Relaxed structures from a DFT study of atomic O adsorbed on bare Cu(110)

They can include metastable forms and reference structures, such as a clean host or a free molecule. Learned potentials proposed many of the starting structures, and made any amorphous part.

A slab (Cu72O), relaxed in rev-vdW-DF2 with the first 24 atoms held:
73
Lattice="10.204 0 0 0 10.8229 0 0 0 23.3059" pbc="T T F"
Cu 1.276 1.804 5.066
Cu 3.826 1.804 5.066
Cu 6.378 1.804 5.066
Cu 8.928 1.804 5.066
Cu 1.276 5.411 5.066
Cu 3.826 5.411 5.066
Cu 6.378 5.411 5.066
Cu 8.928 5.411 5.066
Cu 1.276 9.019 5.066
Cu 3.826 9.019 5.066
Cu 6.378 9.019 5.066
Cu 8.928 9.019 5.066
Cu 0 0 6.342
Cu 2.551 0 6.342
Cu 5.102 0 6.342
Cu 7.653 0 6.342
Cu 0 3.607 6.342
Cu 2.551 3.607 6.342
Cu 5.102 3.607 6.342
Cu 7.653 3.607 6.342
Cu 0 7.216 6.342
Cu 2.551 7.216 6.342
Cu 5.102 7.216 6.342
Cu 7.653 7.216 6.342
Cu 1.274 1.785 7.619
Cu 3.827 1.779 7.623
Cu 6.379 1.785 7.619
Cu 8.929 1.784 7.624
Cu 1.277 5.412 7.592
Cu 3.827 5.412 7.617
Cu 6.377 5.411 7.592
Cu 8.929 5.412 7.552
Cu 1.274 9.038 7.619
Cu 3.826 9.043 7.623
Cu 6.379 9.038 7.618
Cu 8.929 9.039 7.623
Cu 2.533 0 8.906
Cu 5.121 0 8.906
Cu 7.66 0 8.919
Cu 10.198 0 8.919
Cu 0.013 3.576 8.868
Cu 2.557 3.575 8.863
Cu 5.097 3.575 8.864
Cu 7.641 3.576 8.868
Cu 0.013 7.247 8.869
Cu 2.556 7.247 8.864
Cu 5.097 7.247 8.864
Cu 7.641 7.247 8.868
Cu 8.929 5.411 9.931
Cu 1.339 5.411 10.082
Cu 6.314 5.412 10.082
Cu 3.827 1.802 10.216
Cu 3.827 5.411 10.165
Cu 3.827 9.021 10.217
Cu 1.237 1.86 10.273
Cu 6.417 1.86 10.274
Cu 8.929 1.879 10.276
Cu 8.929 8.945 10.277
Cu 1.237 8.963 10.274
Cu 6.417 8.963 10.273
Cu 2.559 3.638 11.35
Cu 5.096 3.638 11.349
Cu 2.558 7.184 11.349
Cu 5.094 7.185 11.349
Cu 2.536 0.001 11.356
Cu 5.118 0 11.356
Cu 7.667 0 11.362
Cu 10.191 0.001 11.362
Cu 0.009 3.813 11.416
Cu 7.644 3.814 11.417
Cu 0.009 7.009 11.417
Cu 7.644 7.011 11.417
O 8.93 5.411 11.963

A slab (Cu72O), relaxed in vdW-DF2 with the first 24 atoms held:
73
Lattice="10.6168 0 0 0 11.2608 0 0 0 24.2489" pbc="T T F"
Cu 1.327 1.877 5.271
Cu 3.981 1.877 5.271
Cu 6.636 1.877 5.271
Cu 9.289 1.877 5.271
Cu 1.327 5.63 5.271
Cu 3.981 5.63 5.271
Cu 6.636 5.63 5.271
Cu 9.289 5.63 5.271
Cu 1.327 9.384 5.271
Cu 3.981 9.384 5.271
Cu 6.636 9.384 5.271
Cu 9.289 9.384 5.271
Cu 0 0 6.599
Cu 2.655 0 6.599
Cu 5.308 0 6.599
Cu 7.963 0 6.599
Cu 0 3.753 6.599
Cu 2.655 3.753 6.599
Cu 5.308 3.753 6.599
Cu 7.963 3.753 6.599
Cu 0 7.508 6.599
Cu 2.655 7.508 6.599
Cu 5.308 7.508 6.599
Cu 7.963 7.508 6.599
Cu 9.29 5.631 7.842
Cu 3.982 1.847 7.939
Cu 1.326 1.854 7.931
Cu 6.637 1.854 7.931
Cu 9.29 1.852 7.938
Cu 1.328 5.631 7.904
Cu 3.982 5.631 7.933
Cu 6.635 5.63 7.904
Cu 1.326 9.407 7.931
Cu 3.981 9.412 7.939
Cu 6.637 9.407 7.93
Cu 9.29 9.409 7.937
Cu 0.017 3.708 9.224
Cu 2.661 3.712 9.213
Cu 5.302 3.712 9.214
Cu 7.946 3.708 9.224
Cu 2.66 7.549 9.214
Cu 5.302 7.549 9.214
Cu 0.017 7.553 9.225
Cu 7.946 7.553 9.224
Cu 2.635 0 9.26
Cu 5.328 0 9.26
Cu 7.967 0 9.276
Cu 10.613 0 9.276
Cu 9.29 5.63 10.278
Cu 1.414 5.63 10.485
Cu 6.549 5.631 10.485
Cu 3.982 5.63 10.596
Cu 1.272 1.949 10.738
Cu 3.982 1.87 10.654
Cu 6.691 1.949 10.739
Cu 9.29 1.975 10.735
Cu 1.272 9.312 10.739
Cu 6.691 9.312 10.738
Cu 9.29 9.287 10.736
Cu 3.982 9.391 10.654
Cu 2.628 0.001 11.791
Cu 5.335 0 11.791
Cu 7.984 0 11.804
Cu 10.597 0.001 11.804
Cu 2.667 3.783 11.794
Cu 5.298 3.784 11.793
Cu 2.666 7.477 11.793
Cu 5.297 7.477 11.793
Cu 0.025 3.985 11.874
Cu 7.938 3.986 11.874
Cu 0.025 7.275 11.875
Cu 7.938 7.277 11.874
O 9.291 5.63 12.352

A slab (Cu72O), relaxed in RPBE with the first 24 atoms held:
73
Lattice="10.3882 0 0 0 11.0184 0 0 0 23.7268" pbc="T T F"
Cu 1.299 1.836 5.158
Cu 3.895 1.836 5.158
Cu 6.493 1.836 5.158
Cu 9.089 1.836 5.158
Cu 1.299 5.509 5.158
Cu 3.895 5.509 5.158
Cu 6.493 5.509 5.158
Cu 9.089 5.509 5.158
Cu 1.299 9.182 5.158
Cu 3.895 9.182 5.158
Cu 6.493 9.182 5.158
Cu 9.089 9.182 5.158
Cu 0 0 6.457
Cu 2.598 0 6.457
Cu 5.194 0 6.457
Cu 7.792 0 6.457
Cu 0 3.672 6.457
Cu 2.598 3.672 6.457
Cu 5.194 3.672 6.457
Cu 7.792 3.672 6.457
Cu 0 7.346 6.457
Cu 2.598 7.346 6.457
Cu 5.194 7.346 6.457
Cu 7.792 7.346 6.457
Cu 1.3 5.51 7.722
Cu 3.896 5.51 7.748
Cu 6.492 5.509 7.722
Cu 9.09 5.51 7.69
Cu 1.297 1.818 7.751
Cu 3.896 1.81 7.756
Cu 6.494 1.818 7.751
Cu 9.09 1.817 7.756
Cu 1.297 9.2 7.751
Cu 3.895 9.207 7.756
Cu 6.494 9.2 7.75
Cu 9.09 9.201 7.755
Cu 0.012 3.642 9.027
Cu 2.603 3.639 9.02
Cu 5.189 3.639 9.02
Cu 7.779 3.642 9.027
Cu 0.012 7.377 9.028
Cu 2.602 7.379 9.021
Cu 5.189 7.379 9.02
Cu 7.779 7.377 9.027
Cu 2.578 0 9.064
Cu 5.213 0 9.064
Cu 7.798 0 9.078
Cu 10.382 0 9.078
Cu 9.09 5.509 10.115
Cu 1.368 5.509 10.254
Cu 3.896 5.509 10.342
Cu 6.424 5.51 10.254
Cu 3.896 1.834 10.397
Cu 3.896 9.184 10.398
Cu 1.257 1.896 10.457
Cu 6.534 1.895 10.457
Cu 9.09 1.914 10.458
Cu 1.257 9.123 10.458
Cu 6.534 9.123 10.457
Cu 9.09 9.105 10.459
Cu 2.581 0.001 11.549
Cu 5.211 0 11.549
Cu 2.605 3.705 11.541
Cu 5.187 3.706 11.54
Cu 2.604 7.312 11.54
Cu 5.186 7.313 11.54
Cu 7.805 0 11.557
Cu 10.375 0.001 11.557
Cu 0.008 3.889 11.611
Cu 7.783 3.89 11.611
Cu 0.008 7.128 11.612
Cu 7.783 7.13 11.611
O 9.091 5.509 12.185
